Relaxed surfaces of SrCd4Sn2 (P42/mnm)

Miller indices refer to the conventional cell with roughly a = 8.8 Å, c = 4.7 Å. A slab's termination, or an adsorbate's site, needn't be the most stable one. Unless it was free, the lattice is the bulk crystal's, which may come from another functional.

A (211) slab (24 Cd, 12 Sn and 6 Sr atoms), relaxed in RPBE with the first 14 atoms held:
42
Lattice="10.3719 0 0 -4.3941 12.5153 0 0 0 23.6992" pbc="T T F"
Cd 4.663 2.467 10.818
Sn 3.135 5.117 10.956
Cd 1.987 12.1 11.028
Sn 8.321 4.621 11.412
Cd 0.388 6.33 11.558
Sr 0.792 2.353 11.85
Sr 3.781 8.611 11.85
Cd -0.091 9.648 11.821
Cd 7.652 7.573 11.878
Cd -3.199 10.891 12.141
Sn 3.635 0.085 12.287
Cd 5.574 5.121 12.671
Sn 4.427 12.104 12.743
Cd 7.292 2.239 12.881
Sn 5.316 2.602 7.647
Sn 0.093 1.692 7.774
Cd 1.815 12.43 7.897
Cd 2.343 6.295 7.968
Cd 4.059 8.674 8.316
Cd -0.221 4.785 8.588
Cd 2.535 3.079 8.664
Cd -0.915 7.802 8.935
Sr -1.518 11.976 8.906
Sr 6.006 5.709 8.989
Cd 7.928 2.581 9.117
Sn 1.436 9.769 9.056
Sn 6.733 9.199 9.447
Cd 5.237 12.159 9.777
Cd 2.325 5.062 13.922
Sn 0.829 8.023 14.252
Cd 4.028 2.125 14.582
Sn 6.125 7.452 14.643
Sr 1.556 11.512 14.71
Sr -1.292 5.245 14.793
Cd -1.895 9.419 14.764
Cd 9.421 1.627 15.035
Cd -2.59 12.437 15.111
Cd 3.503 8.547 15.383
Cd 5.218 10.926 15.731
Cd 5.747 4.791 15.802
Sn 1.491 3.014 15.925
Sn 6.64 2.104 16.052

A (211) slab (24 Cd, 12 Sn and 6 Sr atoms), relaxed in RPBE with the first 25 atoms held:
42
Lattice="10.3719 0 0 -4.3941 12.5153 0 0 0 23.6992" pbc="T T F"
Sn 5.316 2.602 6.397
Sn 0.093 1.692 6.524
Cd 1.815 12.43 6.647
Cd 2.343 6.295 6.718
Cd 4.059 8.674 7.066
Cd -0.221 4.785 7.338
Cd 2.535 3.079 7.414
Sr 6.006 5.709 7.739
Cd -0.915 7.802 7.685
Sr -1.518 11.976 7.656
Sn 1.436 9.769 7.806
Cd 7.928 2.581 7.867
Sn 6.733 9.199 8.197
Cd 5.237 12.159 8.527
Cd 4.663 2.467 9.568
Sn 3.135 5.117 9.706
Cd 1.987 12.1 9.778
Sn 8.321 4.621 10.162
Cd 0.388 6.33 10.308
Sr 0.792 2.353 10.6
Cd 7.652 7.573 10.628
Sr 3.781 8.611 10.6
Cd -0.091 9.648 10.571
Cd -3.199 10.891 10.891
Sn 3.635 0.085 11.037
Cd 5.552 5.235 11.375
Sn 4.422 12.047 11.47
Cd 6.979 2.317 11.743
Cd 2.315 5.037 12.681
Sn 0.815 8.011 13
Cd 3.954 2.05 13.435
Sn 6.116 7.437 13.425
Sr -1.313 5.251 13.534
Cd -1.905 9.407 13.503
Sr 1.566 11.501 13.451
Cd 9.296 1.63 13.645
Cd -2.676 12.408 13.85
Cd 3.482 8.511 14.136
Cd 5.715 4.75 14.52
Cd 5.172 10.898 14.493
Sn 1.369 2.975 14.641
Sn 6.575 2.069 14.903

A (211) slab with C added as an adsorbate (1 C, 24 Cd, 12 Sn and 6 Sr atoms), relaxed in RPBE with the first 25 atoms held:
43
Lattice="10.3719 0 0 -4.3941 12.5153 0 0 0 23.6992" pbc="T T F"
Sn 5.316 2.602 6.397
Sn 0.093 1.692 6.524
Cd 1.815 12.43 6.647
Cd 2.343 6.295 6.718
Cd 4.059 8.674 7.066
Cd -0.221 4.785 7.338
Cd 2.535 3.079 7.414
Sr 6.006 5.709 7.739
Cd -0.915 7.802 7.685
Sr -1.518 11.976 7.656
Sn 1.436 9.769 7.806
Cd 7.928 2.581 7.867
Sn 6.733 9.199 8.197
Cd 5.237 12.159 8.527
Cd 4.663 2.467 9.568
Sn 3.135 5.117 9.706
Cd 1.987 12.1 9.778
Sn 8.321 4.621 10.162
Cd 0.388 6.33 10.308
Sr 0.792 2.353 10.6
Cd 7.652 7.573 10.628
Sr 3.781 8.611 10.6
Cd -0.091 9.648 10.571
Cd -3.199 10.891 10.891
Sn 3.635 0.085 11.037
Cd 5.581 5.273 11.293
Sn 4.45 12.114 11.46
Cd 6.898 2.334 11.737
Cd 2.504 5.102 12.768
Sn 0.615 8.057 12.983
C 4.541 6.272 13.21
Sr 1.701 11.429 13.454
Cd 9.246 1.681 13.627
Cd 3.96 1.824 13.565
Sr -1.27 5.154 13.557
Sn 6.46 7.494 13.575
Cd -1.688 9.851 13.729
Cd 5.459 10.332 13.735
Cd 1.501 0.062 13.774
Cd 3.375 8.155 14.105
Cd 5.432 4.579 14.435
Sn 1.372 3.022 14.601
Sn 6.593 2.068 14.96
